Relaxed structures: Ima2 Sr2In2O5(100) on P4mm BaTiO3(110)

2 cells of Sr2In2O5(100) on 3 of BaTiO3(110), with [001] along [1-10]; the film is strained by +0.0% and −3.4% in the plane and +1.8% along its normal. The learned potential PET-MAD placed the film on the substrate, for up to three pairs of terminations. DFT then relaxed up to 6 Å on each side of the interface, with the rest of the substrate held and the rest of the film rigid, and the same atoms of each slab alone.

The interface (21 Ba, 24 In, 123 O, 24 Sr and 21 Ti atoms), relaxed in r2SCAN+rVV10:
213
Lattice="0 5.6231 0 -12.1137 0 0 0 0 57.6" pbc="T T F"
O -10.14 1.396 6.552
O -6.103 1.396 6.552
O -2.065 1.396 6.552
Ba -8.078 5.618 7.573
Ba -4.04 5.618 7.573
Ba -0.002 5.618 7.573
O -8.149 2.929 7.735
O -4.111 2.929 7.735
O -0.073 2.929 7.735
Ti -10.055 2.592 7.816
Ti -6.017 2.592 7.816
Ti -1.979 2.592 7.816
O -10.158 4.353 9.059
O -6.12 4.353 9.059
O -2.082 4.353 9.059
O -10.129 1.456 9.223
O -6.091 1.456 9.223
O -2.053 1.456 9.223
Ti -10.01 5.542 10.529
Ti -5.972 5.542 10.529
Ti -1.934 5.542 10.529
O -8.167 5.612 10.527
O -4.129 5.612 10.527
O -0.091 5.612 10.527
Ba -12.098 2.79 10.572
Ba -8.06 2.79 10.572
Ba -4.022 2.79 10.572
O -10.139 1.406 11.954
O -6.101 1.406 11.954
O -2.063 1.406 11.954
O -10.139 4.217 11.954
O -6.101 4.217 11.954
O -2.063 4.217 11.954
Ba -12.101 0 13.36
Ba -8.063 0 13.36
Ba -4.025 0 13.36
Ti -10.026 2.812 13.36
O -8.161 2.812 13.36
Ti -5.989 2.812 13.36
O -4.123 2.812 13.36
Ti -1.951 2.812 13.36
O -0.085 2.812 13.36
O -10.139 1.406 14.766
O -6.101 1.406 14.766
O -2.063 1.406 14.766
O -10.139 4.217 14.766
O -6.101 4.217 14.766
O -2.063 4.217 14.766
Ti -10.026 0 16.172
O -8.161 0 16.172
Ti -5.989 0 16.172
O -4.123 0 16.172
Ti -1.951 0 16.172
O -0.085 0 16.172
Ba -12.101 2.812 16.172
Ba -8.063 2.812 16.172
Ba -4.025 2.812 16.172
O -10.139 1.406 17.578
O -6.101 1.406 17.578
O -2.063 1.406 17.578
O -10.139 4.217 17.578
O -6.101 4.217 17.578
O -2.063 4.217 17.578
Ba -12.101 0 18.983
Ba -8.063 0 18.983
Ba -4.025 0 18.983
Ti -10.026 2.812 18.983
O -8.161 2.812 18.983
Ti -5.989 2.812 18.983
O -4.123 2.812 18.983
Ti -1.951 2.812 18.983
O -0.085 2.812 18.983
O -10.136 1.412 20.425
O -6.111 1.414 20.386
O -2.059 1.408 20.364
O -10.132 4.216 20.426
O -6.111 4.21 20.384
O -2.058 4.21 20.36
Ba -0.054 2.818 21.734
Ti -10.01 5.614 21.739
O -8.195 0.006 21.819
O -4.094 0.004 21.756
Ti -2.002 0.012 21.803
O -0.084 0 21.799
Ba -7.981 2.815 21.814
Ba -4.05 2.816 21.767
Ti -5.917 0.005 21.895
O -2.049 1.398 23.143
O -2.078 4.225 23.136
O -6.077 1.408 23.203
O -6.094 4.222 23.202
O -10.123 1.379 23.291
O -10.119 4.276 23.303
Ti -10.174 2.799 24.429
O -0.01 2.865 24.412
Ba -0.113 0.024 24.489
Ti -2.093 2.843 24.523
O -3.994 2.793 24.626
Ba -7.985 0.034 24.716
O -8.278 2.826 24.73
Ti -5.84 2.822 24.675
Ba -3.943 0.041 25.51
O -1.768 1.468 25.902
O -1.78 4.17 25.866
O -6.199 1.557 26.01
O -6.039 4.159 25.984
O -10.478 2.512 26.378
In -0.395 2.805 26.718
In -7.741 3.062 26.782
O -8.636 4.86 27.234
O -3.835 0.042 28.28
Sr -6.548 0.174 28.328
O -1.337 2.993 28.478
O -7.796 2.227 28.61
Sr -1.428 0.114 28.721
Sr -3.888 2.988 28.747
Sr -10.008 3.341 28.811
O -11.32 1.798 30.202
O -5.689 4.375 30.233
O -5.405 1.656 30.306
O -11.735 4.643 30.254
In -4.058 0.102 30.521
In -7.133 2.875 30.572
In -0.938 2.954 30.588
In -10.037 0.275 30.74
O -2.33 1.371 30.727
O -8.749 4.294 30.72
O -2.662 4.189 30.769
O -8.501 1.523 31.333
Sr -6.892 0.012 32.293
Sr -0.904 0.05 32.305
Sr -4.218 2.848 32.287
Sr -10.216 2.967 32.35
O -10.561 0.314 32.804
O -4.504 0.314 32.804
O -6.616 3.117 32.801
O -0.559 3.117 32.801
O -7.762 0.623 34.611
O -1.705 0.623 34.611
In -7.439 2.717 34.611
In -1.382 2.717 34.611
O -9.417 3.429 34.611
O -3.36 3.429 34.611
In -9.739 5.522 34.611
In -3.682 5.522 34.611
O -10.562 0.317 36.417
O -4.505 0.317 36.417
O -6.613 3.122 36.417
O -0.556 3.122 36.417
Sr -6.926 0.082 36.911
Sr -0.869 0.082 36.911
Sr -10.249 2.878 36.914
Sr -4.192 2.878 36.914
O -8.549 1.508 38.38
O -2.492 1.508 38.38
O -8.606 4.324 38.377
O -2.549 4.324 38.377
In -10.095 0.126 38.643
In -4.038 0.126 38.643
In -7.067 2.939 38.644
In -1.01 2.939 38.644
O -11.63 1.517 38.909
O -5.574 1.517 38.909
O -11.581 4.323 38.909
O -5.524 4.323 38.909
Sr -7.218 0.071 40.375
Sr -1.162 0.071 40.375
Sr -9.953 2.895 40.377
Sr -3.896 2.895 40.377
O -9.644 0.305 40.868
O -3.587 0.305 40.868
O -7.532 3.126 40.87
O -1.475 3.126 40.87
O -6.388 0.618 42.678
O -0.331 0.618 42.678
In -6.71 2.711 42.678
In -0.653 2.711 42.678
O -10.79 3.435 42.678
O -4.733 3.435 42.678
In -10.468 5.528 42.678
In -4.411 5.528 42.678
O -9.641 0.31 44.484
O -3.584 0.31 44.484
O -7.534 3.128 44.484
O -1.477 3.128 44.484
Sr -7.221 0.066 44.981
Sr -1.164 0.066 44.981
Sr -9.954 2.894 44.978
Sr -3.897 2.894 44.978
O -11.644 1.499 46.34
O -5.587 1.499 46.34
O -11.578 4.337 46.434
O -5.522 4.337 46.434
In -7.03 2.939 46.628
In -0.973 2.939 46.628
In -10.061 0.133 46.791
In -4.005 0.133 46.791
O -8.498 1.533 46.95
O -2.441 1.533 46.95
O -8.52 4.339 46.984
O -2.463 4.339 46.984
Sr -6.796 0.128 48.338
Sr -0.739 0.128 48.338
Sr -10.147 2.854 48.658
Sr -4.09 2.854 48.658
O -10.536 0.325 48.821
O -4.479 0.325 48.821
O -6.537 3.006 49.002
O -0.48 3.006 49.002
In -7.474 2.949 50.742
In -1.417 2.949 50.742
O -9.353 2.994 51.042
O -3.296 2.994 51.042

The strained slab of Ima2 Sr2In2O5(100) alone (24 In, 60 O and 24 Sr atoms), relaxed in r2SCAN+rVV10:
108
Lattice="0 5.6231 0 -12.1137 0 0 0 0 38.4" pbc="T T F"
O -2.991 2.102 6.423
In -4.317 0.973 7.433
In -1.265 2.306 7.397
O -11.796 1.293 7.904
O -5.902 1.932 8.092
O -3.552 0.06 9.09
O -1.573 3.219 9.21
Sr -10.403 2.78 9.414
O -9.356 4.962 9.402
Sr -7.207 0.403 9.481
Sr -4.101 3.193 9.644
Sr -1.016 0.017 9.678
O -5.802 4.568 10.907
O -8.611 1.717 11.094
O -11.617 1.443 11.175
O -11.678 4.271 11.209
In -10.011 0.004 11.286
O -5.527 1.752 11.265
In -4.099 0.187 11.373
In -1.097 2.893 11.409
In -7.166 3.122 11.566
O -2.427 1.365 11.683
O -2.79 4.197 11.663
O -8.6 4.447 12.268
Sr -0.803 0.038 13.147
Sr -10.311 2.84 13.115
Sr -6.891 0.234 13.18
Sr -4.161 2.842 13.202
O -10.555 0.307 13.646
O -4.498 0.307 13.646
O -6.611 3.109 13.644
O -0.554 3.109 13.644
O -7.756 0.616 15.453
O -1.699 0.616 15.453
In -7.434 2.709 15.453
In -1.377 2.709 15.453
O -9.411 3.422 15.453
O -3.354 3.422 15.453
In -9.733 5.515 15.453
In -3.677 5.515 15.453
O -10.557 0.309 17.259
O -4.5 0.309 17.259
O -6.608 3.115 17.26
O -0.551 3.115 17.26
Sr -6.92 0.075 17.753
Sr -0.863 0.075 17.753
Sr -10.244 2.87 17.757
Sr -4.187 2.87 17.757
O -8.544 1.501 19.222
O -2.487 1.501 19.222
O -8.601 4.316 19.219
O -2.544 4.316 19.219
In -10.09 0.119 19.485
In -4.033 0.119 19.485
In -7.061 2.931 19.486
In -1.005 2.931 19.486
O -11.625 1.51 19.751
O -5.568 1.51 19.751
O -11.576 4.315 19.752
O -5.519 4.315 19.752
Sr -7.213 0.064 21.217
Sr -1.156 0.064 21.217
Sr -9.948 2.887 21.219
Sr -3.891 2.887 21.219
O -9.639 0.297 21.711
O -3.582 0.297 21.711
O -7.527 3.118 21.713
O -1.47 3.118 21.713
O -6.383 0.61 23.52
O -0.326 0.61 23.52
In -6.705 2.703 23.52
In -0.648 2.703 23.52
O -10.785 3.427 23.52
O -4.728 3.427 23.52
In -10.462 5.521 23.52
In -4.405 5.521 23.52
O -9.636 0.303 25.327
O -3.579 0.303 25.327
O -7.528 3.121 25.326
O -1.471 3.121 25.326
Sr -7.216 0.059 25.823
Sr -1.159 0.059 25.823
Sr -9.949 2.886 25.82
Sr -3.892 2.886 25.82
O -11.639 1.491 27.183
O -5.582 1.491 27.183
O -11.573 4.329 27.276
O -5.516 4.329 27.276
In -7.025 2.932 27.47
In -0.968 2.932 27.47
In -10.056 0.126 27.633
In -3.999 0.126 27.633
O -8.493 1.525 27.793
O -2.436 1.525 27.793
O -8.515 4.332 27.826
O -2.458 4.332 27.826
Sr -6.791 0.12 29.181
Sr -0.734 0.12 29.181
Sr -10.142 2.847 29.5
Sr -4.085 2.847 29.5
O -10.53 0.317 29.663
O -4.474 0.317 29.663
O -6.532 2.998 29.845
O -0.475 2.998 29.845
In -7.468 2.942 31.584
In -1.412 2.942 31.584
O -9.348 2.986 31.884
O -3.291 2.986 31.884
